Relaxed structures from a DFT study of BH2Cl adsorbed on Mo(111)

They can include metastable forms and reference structures, such as a clean host or a free molecule. Learned potentials proposed many of the starting structures, and made any amorphous part.

A slab (BClH2Mo84), relaxed in rev-vdW-DF2 with the first 42 atoms held:
88
Lattice="11.7814 0 0 -5.8907 10.203 0 0 0 25" pbc="T T F"
Mo 9.257 0.486 6
Mo 1.683 1.943 6
Mo 5.891 3.401 6
Mo -1.683 4.859 6
Mo 2.525 6.316 6
Mo 6.732 7.774 6
Mo -0.841 9.231 6
Mo 6.732 0.972 6.909
Mo -0.841 2.429 6.909
Mo 3.366 3.887 6.909
Mo 7.574 5.344 6.909
Mo 0 6.802 6.909
Mo 4.208 8.26 6.909
Mo -3.366 9.717 6.909
Mo 0 0 7.818
Mo 4.208 1.458 7.818
Mo 8.415 2.915 7.818
Mo 0.842 4.373 7.818
Mo 5.049 5.83 7.818
Mo -2.525 7.288 7.818
Mo 1.683 8.745 7.818
Mo 9.257 0.486 8.727
Mo 1.683 1.943 8.727
Mo 5.891 3.401 8.727
Mo -1.683 4.859 8.727
Mo 2.525 6.316 8.727
Mo 6.732 7.774 8.727
Mo -0.841 9.231 8.727
Mo 6.732 0.972 9.636
Mo -0.841 2.429 9.636
Mo 3.366 3.887 9.636
Mo 7.574 5.344 9.636
Mo 0 6.802 9.636
Mo 4.208 8.26 9.636
Mo -3.366 9.717 9.636
Mo 0 0 10.545
Mo 4.208 1.458 10.545
Mo 8.415 2.915 10.545
Mo 0.842 4.373 10.545
Mo 5.049 5.83 10.545
Mo -2.525 7.288 10.545
Mo 1.683 8.745 10.545
Mo 9.26 0.492 11.465
Mo 1.682 1.945 11.474
Mo 5.891 3.399 11.457
Mo -1.687 4.854 11.47
Mo 2.524 6.312 11.459
Mo 6.735 7.774 11.469
Mo -0.846 9.232 11.466
Mo 6.733 0.966 12.37
Mo -0.835 2.437 12.411
Mo 3.369 3.872 12.359
Mo 7.564 5.338 12.409
Mo -0.011 6.792 12.386
Mo 4.211 8.259 12.385
Mo -3.369 9.716 12.408
Mo 11.774 0.009 13.307
Mo 4.216 1.462 13.3
Mo 8.404 2.908 13.304
Mo 0.848 4.367 13.306
Mo 5.038 5.822 13.308
Mo -2.539 7.277 13.299
Mo 1.681 8.744 13.282
Mo 5.884 3.408 14.223
Mo 2.514 6.319 14.177
Mo 9.271 0.507 14.26
Mo 1.697 1.941 14.281
Mo -1.684 4.831 14.283
Mo 6.715 7.767 14.277
Mo -0.878 9.231 14.265
Mo 6.754 0.89 15.015
Mo -0.001 6.795 15.004
Mo 4.193 8.25 15.01
Mo -3.385 9.716 15.036
Mo -0.826 2.455 15.053
Mo 3.343 3.88 15.052
Mo 7.554 5.37 15.054
Mo -2.531 7.269 15.75
Mo 1.677 8.717 15.746
Mo 4.275 1.451 15.812
Mo 8.356 2.929 15.815
Mo 0.862 4.435 15.804
Mo 4.969 5.872 15.788
Mo 5.883 10.2 15.752
B 6.165 2.633 16.443
H 5.181 2.464 17.243
H 7.047 3.092 17.258
Cl 3.02 4.72 17.386

A slab (BClH2Mo84), relaxed in rev-vdW-DF2 with the first 42 atoms held:
88
Lattice="11.7814 0 0 -5.8907 10.203 0 0 0 25" pbc="T T F"
Mo 9.257 0.486 6
Mo 1.683 1.943 6
Mo 5.891 3.401 6
Mo -1.683 4.859 6
Mo 2.525 6.316 6
Mo 6.732 7.774 6
Mo -0.841 9.231 6
Mo 6.732 0.972 6.909
Mo -0.841 2.429 6.909
Mo 3.366 3.887 6.909
Mo 7.574 5.344 6.909
Mo 0 6.802 6.909
Mo 4.208 8.26 6.909
Mo -3.366 9.717 6.909
Mo 0 0 7.818
Mo 4.208 1.458 7.818
Mo 8.415 2.915 7.818
Mo 0.842 4.373 7.818
Mo 5.049 5.83 7.818
Mo -2.525 7.288 7.818
Mo 1.683 8.745 7.818
Mo 9.257 0.486 8.727
Mo 1.683 1.943 8.727
Mo 5.891 3.401 8.727
Mo -1.683 4.859 8.727
Mo 2.525 6.316 8.727
Mo 6.732 7.774 8.727
Mo -0.841 9.231 8.727
Mo 6.732 0.972 9.636
Mo -0.841 2.429 9.636
Mo 3.366 3.887 9.636
Mo 7.574 5.344 9.636
Mo 0 6.802 9.636
Mo 4.208 8.26 9.636
Mo -3.366 9.717 9.636
Mo 0 0 10.545
Mo 4.208 1.458 10.545
Mo 8.415 2.915 10.545
Mo 0.842 4.373 10.545
Mo 5.049 5.83 10.545
Mo -2.525 7.288 10.545
Mo 1.683 8.745 10.545
Mo 9.262 0.484 11.459
Mo 1.683 1.945 11.468
Mo 5.887 3.407 11.461
Mo -1.677 4.863 11.467
Mo 2.526 6.315 11.47
Mo 6.73 7.777 11.472
Mo -0.844 9.23 11.462
Mo 6.737 0.974 12.318
Mo -0.846 2.428 12.401
Mo 3.362 3.876 12.409
Mo 7.573 5.338 12.4
Mo 0.007 6.8 12.401
Mo 4.199 8.253 12.41
Mo -3.368 9.718 12.4
Mo 4.217 1.455 13.289
Mo 8.409 2.913 13.26
Mo 0.839 4.371 13.303
Mo 5.04 5.831 13.305
Mo -2.535 7.284 13.297
Mo 1.676 8.757 13.288
Mo 5.889 10.201 13.302
Mo 9.253 0.487 14.244
Mo 5.882 3.401 14.243
Mo -0.859 9.218 14.217
Mo 1.692 1.941 14.29
Mo -1.705 4.837 14.283
Mo 2.517 6.323 14.293
Mo 6.717 7.777 14.294
Mo 6.73 0.971 14.944
Mo -0.88 2.427 15.029
Mo 3.371 3.854 15.042
Mo 7.572 5.307 15.029
Mo 0.002 6.821 15.026
Mo 4.164 8.267 15.043
Mo -3.348 9.73 15.034
Mo 11.777 -0.001 15.743
Mo 0.834 4.367 15.743
Mo 5.034 5.83 15.746
Mo -2.54 7.272 15.738
Mo 4.246 1.401 15.819
Mo 8.391 2.898 15.826
Mo 1.615 8.78 15.816
B 6.284 0.467 17.078
H 5.141 0.672 17.567
H 0.768 9.571 17.565
Cl 7.469 1.844 17.951

A slab (BClH2Mo84), relaxed in rev-vdW-DF2 with the first 42 atoms held:
88
Lattice="11.7814 0 0 -5.8907 10.203 0 0 0 25" pbc="T T F"
Mo 9.257 0.486 6
Mo 1.683 1.943 6
Mo 5.891 3.401 6
Mo -1.683 4.859 6
Mo 2.525 6.316 6
Mo 6.732 7.774 6
Mo -0.841 9.231 6
Mo 6.732 0.972 6.909
Mo -0.841 2.429 6.909
Mo 3.366 3.887 6.909
Mo 7.574 5.344 6.909
Mo 0 6.802 6.909
Mo 4.208 8.26 6.909
Mo -3.366 9.717 6.909
Mo 0 0 7.818
Mo 4.208 1.458 7.818
Mo 8.415 2.915 7.818
Mo 0.842 4.373 7.818
Mo 5.049 5.83 7.818
Mo -2.525 7.288 7.818
Mo 1.683 8.745 7.818
Mo 9.257 0.486 8.727
Mo 1.683 1.943 8.727
Mo 5.891 3.401 8.727
Mo -1.683 4.859 8.727
Mo 2.525 6.316 8.727
Mo 6.732 7.774 8.727
Mo -0.841 9.231 8.727
Mo 6.732 0.972 9.636
Mo -0.841 2.429 9.636
Mo 3.366 3.887 9.636
Mo 7.574 5.344 9.636
Mo 0 6.802 9.636
Mo 4.208 8.26 9.636
Mo -3.366 9.717 9.636
Mo 0 0 10.545
Mo 4.208 1.458 10.545
Mo 8.415 2.915 10.545
Mo 0.842 4.373 10.545
Mo 5.049 5.83 10.545
Mo -2.525 7.288 10.545
Mo 1.683 8.745 10.545
Mo 9.254 0.486 11.462
Mo 1.685 1.942 11.472
Mo 5.894 3.401 11.468
Mo -1.683 4.862 11.466
Mo 2.525 6.313 11.465
Mo 6.729 7.774 11.468
Mo -0.84 9.234 11.476
Mo -3.37 9.709 12.349
Mo 6.726 0.971 12.395
Mo -0.841 2.424 12.396
Mo 3.37 3.875 12.4
Mo 7.58 5.344 12.397
Mo -0.005 6.8 12.395
Mo 4.209 8.254 12.395
Mo 4.191 1.433 13.302
Mo 8.41 2.916 13.291
Mo 0.841 4.376 13.293
Mo 5.049 5.82 13.296
Mo -2.535 7.313 13.276
Mo 1.681 8.743 13.294
Mo 5.883 10.201 13.294
Mo 9.259 0.485 14.276
Mo 1.695 1.947 14.259
Mo 5.877 3.391 14.286
Mo -1.695 4.875 14.272
Mo 2.53 6.308 14.276
Mo 6.738 7.751 14.267
Mo -0.847 9.224 14.262
Mo 6.739 0.968 15.027
Mo -0.836 2.432 15.017
Mo 3.369 3.88 15.038
Mo 7.6 5.356 15.034
Mo -0.01 6.799 15.019
Mo 4.212 8.251 15.02
Mo -3.437 9.708 15.059
Mo 8.411 2.916 15.742
Mo 0.828 4.376 15.741
Mo 5.045 5.815 15.745
Mo 1.707 8.736 15.741
Mo 11.717 0.005 15.765
Mo 4.32 1.509 15.827
Mo -2.46 7.207 15.85
B -2.281 9.668 16.91
H -3.603 9.916 16.945
H 4.246 0.417 17.459
Cl -2.03 8.225 18.132

A slab (BClH2Mo84), relaxed in rev-vdW-DF2 with the first 42 atoms held:
88
Lattice="11.7814 0 0 -5.8907 10.203 0 0 0 25" pbc="T T F"
Mo 9.257 0.486 6
Mo 1.683 1.943 6
Mo 5.891 3.401 6
Mo -1.683 4.859 6
Mo 2.525 6.316 6
Mo 6.732 7.774 6
Mo -0.841 9.231 6
Mo 6.732 0.972 6.909
Mo -0.841 2.429 6.909
Mo 3.366 3.887 6.909
Mo 7.574 5.344 6.909
Mo 0 6.802 6.909
Mo 4.208 8.26 6.909
Mo -3.366 9.717 6.909
Mo 0 0 7.818
Mo 4.208 1.458 7.818
Mo 8.415 2.915 7.818
Mo 0.842 4.373 7.818
Mo 5.049 5.83 7.818
Mo -2.525 7.288 7.818
Mo 1.683 8.745 7.818
Mo 9.257 0.486 8.727
Mo 1.683 1.943 8.727
Mo 5.891 3.401 8.727
Mo -1.683 4.859 8.727
Mo 2.525 6.316 8.727
Mo 6.732 7.774 8.727
Mo -0.841 9.231 8.727
Mo 6.732 0.972 9.636
Mo -0.841 2.429 9.636
Mo 3.366 3.887 9.636
Mo 7.574 5.344 9.636
Mo 0 6.802 9.636
Mo 4.208 8.26 9.636
Mo -3.366 9.717 9.636
Mo 0 0 10.545
Mo 4.208 1.458 10.545
Mo 8.415 2.915 10.545
Mo 0.842 4.373 10.545
Mo 5.049 5.83 10.545
Mo -2.525 7.288 10.545
Mo 1.683 8.745 10.545
Mo 9.254 0.485 11.469
Mo 1.685 1.942 11.463
Mo 5.893 3.402 11.467
Mo -1.68 4.86 11.464
Mo 2.522 6.315 11.468
Mo 6.729 7.774 11.463
Mo -0.841 9.228 11.478
Mo 6.727 0.97 12.352
Mo -0.845 2.424 12.394
Mo 3.364 3.875 12.396
Mo 7.569 5.339 12.394
Mo 0.003 6.802 12.396
Mo 4.2 8.252 12.398
Mo -3.363 9.715 12.398
Mo 4.228 1.447 13.278
Mo 8.412 2.916 13.292
Mo 0.841 4.37 13.291
Mo 5.034 5.828 13.295
Mo -2.531 7.285 13.295
Mo 1.665 8.765 13.301
Mo 5.889 10.196 13.291
Mo 9.249 0.463 14.257
Mo 1.695 1.938 14.272
Mo 5.86 3.397 14.265
Mo -1.697 4.849 14.274
Mo 2.51 6.327 14.285
Mo 6.715 7.768 14.275
Mo -0.851 9.233 14.277
Mo -0.849 2.413 15.013
Mo 3.354 3.854 15.034
Mo 7.555 5.334 15.019
Mo -0.014 6.785 15.03
Mo 4.2 8.25 15.035
Mo -3.376 9.714 15.02
Mo 6.759 1.031 15.058
Mo 11.779 0.001 15.743
Mo 0.831 4.36 15.743
Mo 5.028 5.83 15.746
Mo -2.556 7.254 15.742
Mo 4.087 1.435 15.845
Mo 8.444 2.956 15.763
Mo 1.663 8.608 15.826
B 6.089 0.004 16.879
H 6.969 1.013 16.95
H 0.696 9.172 17.428
Cl 4.715 0.496 18.114
